Relaxed structures from a DFT study of B at the coincidence interface of Rh(111) with β-Si3N4(0001)

They can include metastable forms and reference structures, such as a clean host or a free molecule. Learned potentials proposed many of the starting structures, and made any amorphous part.

A periodic cell (BN96Rh125Si72), relaxed in r2SCAN with the first 67 atoms held:
294
Lattice="13.4368 0 0 -6.7184 11.6366 0 0 0 22.7301" pbc="T T T"
Rh 10.272 2.327 1.402
Rh 6.217 4.758 1.366
Rh -0.51 6.887 1.366
Rh 3.595 9.337 1.402
Rh -5.709 11.634 1.366
Rh -0.433 11.614 1.402
Rh -0.466 2.345 1.535
Rh 4.921 2.306 1.535
Rh 8.904 4.659 1.485
Rh 2.261 6.991 1.535
Rh -1.768 9.264 1.485
Rh 6.298 9.356 1.485
Rh 11.728 0.051 1.618
Rh 7.529 2.377 1.618
Rh 0.896 9.215 1.618
Rh 3.647 0.031 1.661
Rh 8.957 0.002 1.681
Rh 2.267 2.318 1.717
Rh -1.8 4.586 1.661
Rh 0.871 4.637 1.717
Rh 3.578 4.687 1.717
Rh -3.114 6.835 1.651
Rh 4.869 7.025 1.661
Rh 7.474 7.039 1.651
Rh -4.362 9.404 1.651
N 11.208 1.064 20.898
N 2.041 1.397 20.892
N 6.912 1.42 20.898
N 4.489 4.951 20.892
N 0.186 5.294 20.892
N 8.804 5.269 20.897
N -2.246 8.872 20.897
N 6.876 9.138 20.897
N 2.033 9.158 20.898
Si 5.164 1.6 20.961
Si -1.199 2.488 20.961
Si 9.484 3.67 20.998
Si -1.53 5.523 21.014
Si 5.545 6.323 21.014
Si 2.751 7.554 20.961
Si 5.152 9.348 20.998
Si -1.201 10.26 20.998
Si -4.018 11.432 21.014
N -2.229 3.908 21.07
N 4.496 7.736 21.07
N -2.269 11.634 21.07
N 2.239 3.881 22.198
N 8.957 0.002 22.286
Si 10.708 0.246 22.33
Si 7.87 1.396 22.33
Si 1.521 2.25 22.301
N -0.155 2.424 22.279
N 4.697 2.535 22.279
Si 4.01 4.075 22.301
Si 1.185 5.318 22.301
N 2.175 6.682 22.279
N -4.48 7.76 22.282
Si 1.574 10 22.33
N 9.006 2.753 22.417
Si 8.342 6.039 22.371
N 6.59 6.101 22.415
N -1.86 6.539 22.415
Si -2.683 8.087 22.371
Si 7.775 9.152 22.371
N 4.597 10.22 22.417
N -0.169 10.305 22.417
N -4.733 10.638 22.415
Rh 6.295 1.526 3.686
Rh 11.623 1.547 3.682
Rh 8.933 6.178 3.749
Rh -3.097 8.512 3.746
Rh 2.259 8.551 3.682
Rh 7.619 8.565 3.748
Rh 0.891 1.528 3.761
Rh 3.644 1.547 3.818
Rh 8.964 1.558 3.794
Rh -0.464 3.832 3.822
Rh 4.961 3.874 3.756
Rh 7.615 3.881 3.806
Rh 10.303 3.852 3.801
Rh -1.776 6.184 3.789
Rh 0.889 6.217 3.759
Rh 3.568 6.236 3.818
Rh 6.263 6.194 3.79
Rh -0.447 8.51 3.792
Rh 4.922 8.546 3.785
Rh 0.892 10.848 3.791
Rh -4.464 10.872 3.787
Rh -1.763 10.858 3.788
Rh 3.602 10.853 3.794
Rh 6.295 10.857 3.792
Rh 2.249 3.865 3.865
Rh -0.432 0.781 5.939
Rh 2.241 0.78 5.942
Rh 7.636 0.779 5.948
Rh 10.328 0.754 5.949
Rh 4.939 5.395 5.944
Rh -4.468 7.749 5.881
Rh 0.911 7.751 5.949
Rh 6.292 7.754 5.95
Rh 2.236 10.07 5.943
Rh 4.957 0.784 5.955
Rh 0.888 3.097 6.003
Rh 3.606 3.074 6.006
Rh 6.291 3.075 5.979
Rh 8.979 3.101 5.99
Rh 11.655 3.066 5.985
Rh -0.422 5.426 5.95
Rh 2.266 5.429 5.999
Rh 7.618 5.416 5.964
Rh 10.305 5.423 5.962
Rh -1.776 7.741 5.957
Rh 3.583 7.758 5.959
Rh -5.804 10.088 5.961
Rh -3.119 10.072 5.957
Rh -0.452 10.076 5.972
Rh 4.95 10.067 5.972
Rh 3.579 0.017 8.091
Rh 6.276 0.037 8.107
Rh -1.74 4.65 8.096
Rh 6.29 4.612 8.129
Rh 4.946 6.925 8.079
Rh -3.162 6.994 8.128
Rh -0.414 6.986 8.125
Rh 7.668 6.994 8.128
Rh -4.461 9.253 8.131
Rh 0.859 9.321 8.131
Rh 3.584 9.279 8.103
Rh -5.819 11.633 8.125
Rh 2.263 11.617 8.133
Rh 4.997 11.599 8.13
Rh 2.246 2.307 8.155
Rh 7.671 2.346 8.192
Rh 10.354 2.29 8.155
Rh 0.912 4.643 8.153
Rh 3.612 4.623 8.156
Rh 9.007 4.657 8.178
Rh 2.261 6.923 8.164
Rh -1.802 9.322 8.168
Rh 6.284 9.261 8.163
Rh -0.412 2.306 8.268
Rh 4.946 2.325 8.273
Rh -1.819 6.247 10.174
Rh 6.354 6.175 10.183
Rh 2.122 8.355 10.223
Rh -4.481 10.795 10.179
Rh 9.036 1.532 10.322
Rh 2.251 3.835 10.287
Rh 10.481 3.824 10.296
Rh 4.834 8.351 10.269
Rh 0.885 10.83 10.345
Rh 3.656 10.761 10.312
Rh -1.807 10.99 10.286
Rh 11.657 1.376 10.365
Rh 6.446 1.561 10.361
Rh 7.699 3.874 10.434
Rh -0.5 8.52 10.399
Rh 6.311 10.767 10.416
Rh 0.956 1.451 10.511
Rh 3.572 1.673 10.492
Rh -0.297 3.781 10.506
Rh 5.009 3.909 10.529
Rh 3.485 6.043 10.511
Rh 0.802 6.143 10.499
Rh 8.994 6.197 10.453
Rh 7.61 8.485 10.473
Rh -3.126 8.55 10.484
B 2.314 10.064 11.547
N 2.08 1.375 12.285
Si 9.302 3.724 12.329
N 4.488 5.017 12.271
N 0.131 5.277 12.281
N 8.65 5.313 12.296
Si -1.591 5.572 12.317
Si 5.591 6.38 12.306
Si 2.814 7.536 12.345
N -2.155 8.755 12.312
N 6.953 9.298 12.273
Si 5.238 9.538 12.298
Si -1.101 10.12 12.339
Si -4.002 11.384 12.313
N 11.2 1.238 12.398
N 6.775 1.421 12.406
Si 5.089 1.597 12.361
Si -1.209 2.592 12.373
N 11.07 3.965 12.384
N 4.579 7.865 12.365
N -2.217 11.525 12.378
N 2.205 9.175 12.622
N 2.23 3.905 13.586
N 8.943 0.038 13.7
Si 10.697 0.27 13.694
Si 7.864 1.435 13.697
Si 1.551 2.297 13.674
Si 3.956 4.111 13.674
Si 1.183 5.296 13.674
Si 8.228 6.196 13.712
N -4.486 7.786 13.663
Si -2.745 7.954 13.719
Si 7.932 9.206 13.701
N -0.184 2.52 13.772
N 4.619 2.495 13.772
N 8.871 2.864 13.759
N -2.041 6.372 13.786
N 6.505 6.374 13.777
N 2.223 6.715 13.758
N -0.19 10.176 13.813
N 4.737 10.325 13.756
N -4.481 10.597 13.779
Si 1.533 10.082 13.898
N 1.996 1.437 15.15
N 4.473 4.934 15.149
N 4.462 7.792 15.149
N 4.472 0.022 15.169
N 11.191 1.066 15.185
N 6.919 1.448 15.182
Si 5.177 1.635 15.189
Si -1.205 2.475 15.191
Si 9.43 3.713 15.18
N 11.187 3.891 15.159
N 0.218 5.331 15.151
N 8.716 5.321 15.164
Si -1.535 5.499 15.195
Si 5.498 6.366 15.19
Si 2.718 7.584 15.203
N -2.247 8.803 15.182
N 6.937 9.209 15.157
Si 5.19 9.405 15.172
Si -1.224 10.228 15.215
Si -3.996 11.473 15.194
N 2.004 9.185 15.286
N 8.944 0.017 16.623
Si 10.696 0.207 16.61
Si 7.907 1.44 16.609
Si 1.523 2.283 16.596
N -0.227 2.461 16.626
N 4.701 2.485 16.627
N 8.935 2.869 16.625
N 2.232 3.892 16.579
Si 3.979 4.088 16.595
Si 1.191 5.308 16.597
Si 8.237 6.164 16.61
N 6.483 6.339 16.631
N -2.011 6.356 16.639
N 2.224 6.731 16.63
N 8.947 7.771 16.61
Si -2.743 7.958 16.619
Si 7.91 9.191 16.604
N 4.71 10.242 16.627
N -4.502 10.624 16.632
Si 1.512 10.05 16.685
N -0.24 10.221 16.658
N 1.993 1.419 18.039
N 4.492 4.919 18.042
N 0.213 5.329 18.042
N 8.715 5.3 18.049
N 6.931 9.205 18.048
N 4.464 0.012 18.096
N 11.207 1.037 18.054
N 6.932 1.456 18.052
Si 5.178 1.622 18.065
Si -1.206 2.471 18.067
Si 9.446 3.7 18.075
N -2.245 3.891 18.089
Si -1.538 5.502 18.088
Si 5.517 6.349 18.086
Si 2.728 7.572 18.073
N 4.475 7.768 18.087
N -2.236 8.799 18.061
N 1.993 9.174 18.091
Si 5.181 9.377 18.073
Si -1.22 10.233 18.096
Si -4.003 11.453 18.087
N 8.953 0.008 19.517
Si 10.703 0.188 19.485
Si 7.921 1.433 19.483
Si 1.521 2.273 19.478
N -0.228 2.458 19.496
N 4.703 2.466 19.498
N 8.959 2.85 19.523
N 2.236 3.883 19.488
Si 3.988 4.072 19.477
Si 1.198 5.306 19.477
Si 8.254 6.149 19.495
N 6.505 6.323 19.532
N -2.011 6.362 19.536
N 2.235 6.726 19.498
N 8.952 7.762 19.517
Si -2.739 7.961 19.498
Si 7.905 9.175 19.491
Si 1.516 10.042 19.506
N -0.23 10.23 19.533
N 4.696 10.217 19.526
N -4.508 10.604 19.532

A periodic cell (BN96Rh125Si72), relaxed in r2SCAN with the first 67 atoms held:
294
Lattice="13.4368 0 0 -6.7184 11.6366 0 0 0 22.7301" pbc="T T T"
Rh 10.272 2.327 1.402
Rh 6.217 4.758 1.366
Rh -0.51 6.887 1.366
Rh 3.595 9.337 1.402
Rh -5.709 11.634 1.366
Rh -0.433 11.614 1.402
Rh -0.466 2.345 1.535
Rh 4.921 2.306 1.535
Rh 8.904 4.659 1.485
Rh 2.261 6.991 1.535
Rh -1.768 9.264 1.485
Rh 6.298 9.356 1.485
Rh 11.728 0.051 1.618
Rh 7.529 2.377 1.618
Rh 0.896 9.215 1.618
Rh 3.647 0.031 1.661
Rh 8.957 0.002 1.681
Rh 2.267 2.318 1.717
Rh -1.8 4.586 1.661
Rh 0.871 4.637 1.717
Rh 3.578 4.687 1.717
Rh -3.114 6.835 1.651
Rh 4.869 7.025 1.661
Rh 7.474 7.039 1.651
Rh -4.362 9.404 1.651
N 11.208 1.064 20.898
N 2.041 1.397 20.892
N 6.912 1.42 20.898
N 4.489 4.951 20.892
N 0.186 5.294 20.892
N 8.804 5.269 20.897
N -2.246 8.872 20.897
N 6.876 9.138 20.897
N 2.033 9.158 20.898
Si 5.164 1.6 20.961
Si -1.199 2.488 20.961
Si 9.484 3.67 20.998
Si -1.53 5.523 21.014
Si 5.545 6.323 21.014
Si 2.751 7.554 20.961
Si 5.152 9.348 20.998
Si -1.201 10.26 20.998
Si -4.018 11.432 21.014
N -2.229 3.908 21.07
N 4.496 7.736 21.07
N -2.269 11.634 21.07
N 2.239 3.881 22.198
N 8.957 0.002 22.286
Si 10.708 0.246 22.33
Si 7.87 1.396 22.33
Si 1.521 2.25 22.301
N -0.155 2.424 22.279
N 4.697 2.535 22.279
Si 4.01 4.075 22.301
Si 1.185 5.318 22.301
N 2.175 6.682 22.279
N -4.48 7.76 22.282
Si 1.574 10 22.33
N 9.006 2.753 22.417
Si 8.342 6.039 22.371
N 6.59 6.101 22.415
N -1.86 6.539 22.415
Si -2.683 8.087 22.371
Si 7.775 9.152 22.371
N 4.597 10.22 22.417
N -0.169 10.305 22.417
N -4.733 10.638 22.415
Rh 6.295 1.528 3.687
Rh 11.63 1.547 3.685
Rh -3.094 8.512 3.747
Rh 2.264 8.552 3.678
Rh 7.624 8.566 3.749
Rh 0.896 1.528 3.76
Rh 3.642 1.546 3.819
Rh 8.966 1.561 3.792
Rh -0.462 3.832 3.821
Rh 4.963 3.874 3.757
Rh 7.617 3.881 3.808
Rh 10.306 3.854 3.802
Rh -1.774 6.184 3.788
Rh 0.892 6.216 3.753
Rh 3.572 6.234 3.813
Rh 6.266 6.195 3.792
Rh 8.936 6.179 3.751
Rh -0.445 8.511 3.791
Rh 4.929 8.546 3.782
Rh -4.458 10.872 3.789
Rh -1.761 10.862 3.787
Rh 0.893 10.85 3.788
Rh 3.608 10.855 3.788
Rh 6.306 10.864 3.791
Rh 2.249 3.86 3.862
Rh 2.241 0.779 5.947
Rh 7.638 0.784 5.944
Rh 10.333 0.762 5.938
Rh -0.419 5.426 5.947
Rh 4.943 5.395 5.945
Rh -4.462 7.75 5.884
Rh 0.916 7.752 5.936
Rh 3.595 7.759 5.95
Rh 2.248 10.078 5.93
Rh -0.441 0.774 5.975
Rh 4.965 0.783 5.965
Rh 0.888 3.09 6.001
Rh 3.609 3.071 6.004
Rh 6.294 3.077 5.983
Rh 8.982 3.105 5.994
Rh 11.658 3.068 5.986
Rh -3.127 5.424 5.965
Rh 2.271 5.417 5.983
Rh 7.623 5.418 5.968
Rh -1.771 7.744 5.959
Rh 6.298 7.754 5.952
Rh -5.795 10.088 5.965
Rh -3.118 10.074 5.952
Rh -0.446 10.079 5.965
Rh 4.972 10.075 5.951
Rh 3.58 0.017 8.093
Rh 6.28 0.025 8.116
Rh 6.295 4.614 8.134
Rh -1.731 4.657 8.098
Rh 2.242 6.895 8.109
Rh 4.947 6.924 8.081
Rh -3.149 6.999 8.137
Rh -0.403 6.998 8.121
Rh 7.675 6.994 8.132
Rh -4.449 9.253 8.135
Rh 0.884 9.323 8.103
Rh 3.618 9.306 8.063
Rh -5.818 11.633 8.138
Rh 2.278 11.624 8.115
Rh 2.248 2.308 8.157
Rh 10.363 2.299 8.152
Rh 7.678 2.352 8.195
Rh 0.915 4.636 8.154
Rh 3.616 4.62 8.151
Rh 9.015 4.662 8.18
Rh -1.788 9.334 8.161
Rh 6.302 9.261 8.165
Rh 4.983 11.58 8.175
Rh -0.409 2.309 8.271
Rh 4.951 2.325 8.27
Rh 2.314 8.373 10.094
Rh 6.359 6.181 10.193
Rh -1.789 6.264 10.178
Rh -4.475 10.793 10.185
Rh 9.054 1.524 10.32
Rh 2.264 3.842 10.288
Rh 10.492 3.837 10.297
Rh 4.864 8.38 10.269
Rh 3.618 10.768 10.289
Rh 0.94 10.903 10.282
Rh -1.8 10.995 10.305
Rh 11.677 1.381 10.372
Rh 6.449 1.579 10.369
Rh 7.713 3.888 10.449
Rh -0.448 8.537 10.419
Rh 0.961 1.457 10.504
Rh 3.579 1.674 10.484
Rh -0.285 3.797 10.514
Rh 5.02 3.903 10.537
Rh 3.522 6.036 10.501
Rh 0.842 6.155 10.525
Rh 9.011 6.203 10.453
Rh 7.628 8.485 10.466
Rh -3.096 8.553 10.494
Rh 6.317 10.755 10.475
B 1.152 9.281 11.468
N 2.062 1.373 12.287
Si 9.299 3.725 12.331
N 4.478 5.004 12.27
N 0.127 5.277 12.288
N 8.63 5.31 12.29
Si -1.595 5.585 12.324
Si 5.556 6.385 12.305
Si 2.748 7.523 12.321
N 6.933 9.31 12.271
Si 5.212 9.523 12.311
Si -4.019 11.387 12.319
N 11.181 1.238 12.393
N 6.761 1.431 12.406
Si 5.076 1.603 12.365
Si -1.225 2.597 12.373
N 11.064 3.975 12.386
N 4.525 7.868 12.371
N -2.239 8.78 12.358
Si -1.159 10.105 12.374
N -2.236 11.535 12.385
N 1.941 9.067 12.606
N 2.216 3.893 13.592
N 8.93 0.046 13.683
Si 10.674 0.273 13.691
Si 7.852 1.437 13.695
Si 1.534 2.291 13.676
Si 3.94 4.108 13.679
Si 1.176 5.284 13.684
Si 8.199 6.19 13.71
N 8.914 7.78 13.678
Si -2.786 7.953 13.747
Si 7.91 9.209 13.704
N -0.2 2.518 13.77
N 4.606 2.495 13.777
N 8.863 2.865 13.759
N -2.057 6.378 13.794
N 6.478 6.375 13.773
N 2.24 6.675 13.764
N -0.216 10.211 13.826
N 4.681 10.309 13.753
N -4.501 10.599 13.784
Si 1.525 10.101 13.883
N 4.453 0.026 15.18
N 11.182 1.062 15.181
N 1.98 1.435 15.152
N 6.908 1.452 15.182
Si 5.165 1.635 15.193
Si -1.218 2.475 15.192
Si 9.417 3.713 15.18
N 11.174 3.892 15.161
N 4.463 4.929 15.152
N 0.205 5.328 15.157
N 8.696 5.318 15.16
Si -1.547 5.5 15.2
Si 5.482 6.363 15.192
Si 2.705 7.579 15.195
N 4.449 7.789 15.155
N -2.265 8.808 15.198
N 6.914 9.218 15.158
Si 5.165 9.401 15.177
Si -1.24 10.234 15.226
Si -4.012 11.473 15.198
N 2.009 9.195 15.269
N 8.935 0.019 16.621
Si 10.686 0.209 16.61
Si 7.898 1.44 16.608
Si 1.512 2.283 16.597
N -0.237 2.461 16.626
N 4.692 2.484 16.631
N 8.927 2.868 16.626
N 2.222 3.892 16.582
Si 3.97 4.087 16.599
Si 1.182 5.308 16.599
Si 8.226 6.163 16.608
N 6.473 6.339 16.63
N -2.023 6.356 16.645
N 2.211 6.734 16.629
N 8.934 7.772 16.613
Si -2.755 7.959 16.63
Si 7.896 9.192 16.604
N 4.696 10.242 16.631
N -4.516 10.623 16.636
Si 1.508 10.049 16.676
N -0.245 10.219 16.66
N 1.987 1.419 18.039
N 4.485 4.92 18.044
N 0.207 5.329 18.046
N 8.709 5.299 18.047
N 4.458 0.011 18.098
N 11.201 1.038 18.053
N 6.926 1.455 18.054
Si 5.172 1.62 18.067
Si -1.213 2.472 18.068
Si 9.44 3.699 18.075
N 11.185 3.891 18.091
Si -1.545 5.501 18.091
Si 5.51 6.35 18.087
Si 2.721 7.573 18.071
N 4.468 7.768 18.088
N -2.242 8.799 18.068
N 1.988 9.175 18.086
N 6.922 9.204 18.051
Si 5.173 9.377 18.075
Si -1.223 10.232 18.099
Si -4.009 11.452 18.088
N 8.95 0.008 19.517
Si 10.7 0.188 19.485
Si 7.919 1.433 19.482
Si 1.519 2.273 19.479
N -0.23 2.458 19.495
N 4.7 2.466 19.5
N 8.956 2.85 19.523
N 2.233 3.883 19.49
Si 3.985 4.072 19.479
Si 1.196 5.307 19.477
Si 8.251 6.149 19.495
N 6.502 6.323 19.531
N -2.015 6.361 19.539
N 2.231 6.727 19.498
N 8.948 7.762 19.518
Si -2.743 7.961 19.503
Si 7.902 9.175 19.491
Si 1.515 10.042 19.504
N -0.231 10.23 19.534
N 4.692 10.217 19.528
N -4.512 10.604 19.533

A periodic cell (BN96Rh125Si72), relaxed in r2SCAN with the first 67 atoms held:
294
Lattice="13.4368 0 0 -6.7184 11.6366 0 0 0 22.7301" pbc="T T T"
Rh 10.272 2.327 1.402
Rh 6.217 4.758 1.366
Rh -0.51 6.887 1.366
Rh 3.595 9.337 1.402
Rh -5.709 11.634 1.366
Rh -0.433 11.614 1.402
Rh -0.466 2.345 1.535
Rh 4.921 2.306 1.535
Rh 8.904 4.659 1.485
Rh 2.261 6.991 1.535
Rh -1.768 9.264 1.485
Rh 6.298 9.356 1.485
Rh 11.728 0.051 1.618
Rh 7.529 2.377 1.618
Rh 0.896 9.215 1.618
Rh 3.647 0.031 1.661
Rh 8.957 0.002 1.681
Rh 2.267 2.318 1.717
Rh -1.8 4.586 1.661
Rh 0.871 4.637 1.717
Rh 3.578 4.687 1.717
Rh -3.114 6.835 1.651
Rh 4.869 7.025 1.661
Rh 7.474 7.039 1.651
Rh -4.362 9.404 1.651
N 11.208 1.064 20.898
N 2.041 1.397 20.892
N 6.912 1.42 20.898
N 4.489 4.951 20.892
N 0.186 5.294 20.892
N 8.804 5.269 20.897
N -2.246 8.872 20.897
N 6.876 9.138 20.897
N 2.033 9.158 20.898
Si 5.164 1.6 20.961
Si -1.199 2.488 20.961
Si 9.484 3.67 20.998
Si -1.53 5.523 21.014
Si 5.545 6.323 21.014
Si 2.751 7.554 20.961
Si 5.152 9.348 20.998
Si -1.201 10.26 20.998
Si -4.018 11.432 21.014
N -2.229 3.908 21.07
N 4.496 7.736 21.07
N -2.269 11.634 21.07
N 2.239 3.881 22.198
N 8.957 0.002 22.286
Si 10.708 0.246 22.33
Si 7.87 1.396 22.33
Si 1.521 2.25 22.301
N -0.155 2.424 22.279
N 4.697 2.535 22.279
Si 4.01 4.075 22.301
Si 1.185 5.318 22.301
N 2.175 6.682 22.279
N -4.48 7.76 22.282
Si 1.574 10 22.33
N 9.006 2.753 22.417
Si 8.342 6.039 22.371
N 6.59 6.101 22.415
N -1.86 6.539 22.415
Si -2.683 8.087 22.371
Si 7.775 9.152 22.371
N 4.597 10.22 22.417
N -0.169 10.305 22.417
N -4.733 10.638 22.415
Rh 6.281 1.531 3.687
Rh 11.613 1.554 3.684
Rh 8.923 6.189 3.748
Rh -3.108 8.521 3.75
Rh 2.243 8.561 3.69
Rh 7.605 8.574 3.749
Rh 0.875 1.533 3.766
Rh 3.624 1.554 3.821
Rh 8.95 1.563 3.796
Rh -0.476 3.84 3.827
Rh 4.944 3.88 3.765
Rh 7.601 3.893 3.795
Rh 10.29 3.86 3.794
Rh -1.785 6.196 3.788
Rh 0.876 6.229 3.757
Rh 6.247 6.206 3.789
Rh 3.551 6.255 3.824
Rh -0.457 8.523 3.804
Rh 4.906 8.556 3.788
Rh -4.478 10.88 3.79
Rh -1.777 10.868 3.8
Rh 0.88 10.857 3.793
Rh 3.587 10.861 3.8
Rh 6.278 10.864 3.801
Rh 2.235 3.88 3.87
Rh 2.215 0.789 5.948
Rh 6.249 3.099 5.946
Rh -0.438 5.442 5.949
Rh 4.912 5.416 5.946
Rh 8.948 7.76 5.881
Rh 4.942 0.79 5.982
Rh 7.611 0.795 5.956
Rh 10.302 0.766 5.958
Rh 12.968 0.783 5.968
Rh 0.862 3.107 6.011
Rh 3.578 3.084 6.009
Rh 8.955 3.118 5.978
Rh 11.636 3.079 5.978
Rh 2.24 5.448 6.005
Rh 7.594 5.431 5.956
Rh 10.286 5.435 5.957
Rh -1.794 7.754 5.965
Rh 0.895 7.771 5.977
Rh 3.553 7.769 5.97
Rh 6.263 7.767 5.955
Rh -5.828 10.095 5.966
Rh -3.142 10.081 5.962
Rh -0.468 10.09 5.984
Rh 2.213 10.087 5.955
Rh 4.923 10.077 5.984
Rh 0.857 0.007 8.13
Rh 3.542 0.029 8.09
Rh 6.265 0.042 8.148
Rh 10.309 2.312 8.129
Rh 7.609 2.373 8.139
Rh 6.259 4.634 8.123
Rh -1.766 4.669 8.092
Rh -3.189 7.002 8.132
Rh -0.441 6.999 8.131
Rh 4.902 6.951 8.092
Rh 7.638 7.007 8.126
Rh -4.491 9.262 8.133
Rh 3.533 9.287 8.127
Rh 8.951 0.008 8.152
Rh 2.215 2.325 8.158
Rh 3.58 4.648 8.152
Rh 0.889 4.668 8.156
Rh 8.98 4.668 8.163
Rh -1.835 9.333 8.175
Rh 0.832 9.322 8.184
Rh 6.248 9.273 8.171
Rh 4.917 11.587 8.166
Rh -0.445 2.323 8.267
Rh 4.909 2.345 8.268
Rh 2.217 6.97 8.266
Rh 6.323 6.206 10.178
Rh -1.832 6.267 10.183
Rh -4.527 10.803 10.178
Rh 2.237 3.881 10.287
Rh 10.465 3.854 10.276
Rh 4.804 8.419 10.285
Rh 2.117 8.625 10.338
Rh 0.842 10.892 10.323
Rh -1.859 11.023 10.286
Rh 11.701 1.433 10.354
Rh 6.397 1.616 10.36
Rh 8.985 1.589 10.384
Rh 7.66 3.902 10.377
Rh -0.516 8.575 10.429
Rh 3.568 10.835 10.44
Rh 6.264 10.788 10.396
Rh 0.937 1.474 10.503
Rh 3.546 1.707 10.502
Rh -0.3 3.837 10.505
Rh 4.973 3.948 10.513
Rh 3.463 6.101 10.505
Rh 0.801 6.216 10.514
Rh 8.971 6.209 10.458
Rh 7.583 8.505 10.487
Rh -3.159 8.56 10.468
B 9.77 0.603 11.971
N 2.067 1.35 12.276
Si -1.248 2.556 12.329
Si 9.254 3.696 12.291
N 4.479 4.996 12.284
N 0.118 5.255 12.28
N 8.657 5.306 12.298
Si -1.608 5.529 12.308
Si 5.589 6.349 12.312
Si 2.809 7.473 12.344
N -2.168 8.722 12.295
N 6.948 9.243 12.318
Si 5.243 9.488 12.321
Si -1.138 10.102 12.31
Si -4.035 11.353 12.311
N 6.731 1.373 12.402
Si 5.045 1.561 12.359
N 11.036 3.914 12.375
N 4.575 7.826 12.381
N 2.124 9.028 12.373
N -2.255 11.495 12.38
N 11.068 1.163 12.503
N 9.044 0.059 13.408
N 2.209 3.863 13.586
Si 1.565 9.976 13.627
Si 7.833 1.464 13.661
Si 1.53 2.257 13.662
N -0.231 2.43 13.738
Si 3.941 4.084 13.675
Si 1.175 5.261 13.669
Si 8.234 6.176 13.713
N -4.477 7.761 13.678
Si -2.739 7.922 13.708
Si 7.935 9.169 13.723
N -0.162 10.178 13.744
N 4.612 2.471 13.774
N 8.84 2.871 13.76
N -2.047 6.336 13.778
N 6.51 6.341 13.782
N 2.246 6.645 13.766
N 4.769 10.258 13.814
N -4.495 10.575 13.788
Si 10.817 0.182 13.874
N 1.99 1.413 15.147
N 4.477 4.901 15.147
N 0.214 5.293 15.149
N 2.037 9.204 15.139
N 6.94 1.403 15.164
Si 5.181 1.607 15.179
Si -1.193 2.478 15.201
Si 9.422 3.706 15.177
N 11.182 3.868 15.153
N 8.723 5.309 15.17
Si -1.536 5.478 15.19
Si 5.508 6.325 15.193
Si 2.722 7.567 15.17
N 4.471 7.75 15.167
N -2.219 8.781 15.159
N 6.953 9.171 15.189
Si 5.216 9.337 15.223
Si -1.192 10.208 15.17
Si -3.989 11.45 15.192
N -2.234 11.632 15.152
N 11.232 1.04 15.273
N 8.967 0 16.549
Si 7.923 1.423 16.597
Si 1.536 2.271 16.595
N -0.214 2.461 16.628
N 4.719 2.463 16.618
N 8.94 2.855 16.623
N 2.242 3.881 16.577
Si 3.99 4.066 16.594
Si 1.196 5.298 16.591
Si 8.248 6.154 16.613
N -2.003 6.34 16.631
N 6.493 6.317 16.634
N 2.209 6.741 16.611
N -4.47 7.758 16.616
Si -2.723 7.947 16.607
Si 7.931 9.173 16.624
Si 1.528 10.027 16.587
N -0.219 10.198 16.617
N -4.487 10.609 16.638
Si 10.713 0.172 16.671
N 4.719 10.209 16.652
N 2.004 1.41 18.04
N 6.948 1.434 18.041
N 4.498 4.904 18.038
N 0.219 5.32 18.039
N -2.217 8.787 18.048
N 2.003 9.177 18.035
N 11.217 1.027 18.079
Si 5.191 1.607 18.061
Si -1.197 2.469 18.071
Si 9.449 3.691 18.076
N -2.241 3.882 18.085
N 8.723 5.29 18.052
Si -1.531 5.494 18.085
Si 5.524 6.332 18.088
Si 2.729 7.569 18.058
N 4.48 7.75 18.091
N 6.942 9.19 18.061
Si 5.192 9.352 18.096
Si -1.198 10.219 18.072
Si -3.987 11.443 18.088
N -2.237 11.635 18.084
Si 10.705 0.179 19.502
Si 7.925 1.424 19.483
Si 1.528 2.27 19.478
N -0.222 2.456 19.496
N 4.711 2.459 19.491
N 8.962 2.843 19.522
N 2.24 3.881 19.486
Si 3.993 4.066 19.477
Si 1.201 5.305 19.477
Si 8.259 6.146 19.496
N 6.509 6.317 19.532
N -2.006 6.357 19.53
N 2.231 6.732 19.49
N -4.476 7.758 19.516
Si -2.729 7.96 19.494
Si 7.915 9.17 19.501
Si 1.522 10.029 19.479
N -0.224 10.219 19.52
N 4.696 10.209 19.531
N -4.5 10.6 19.532
N 2.239 11.635 19.497
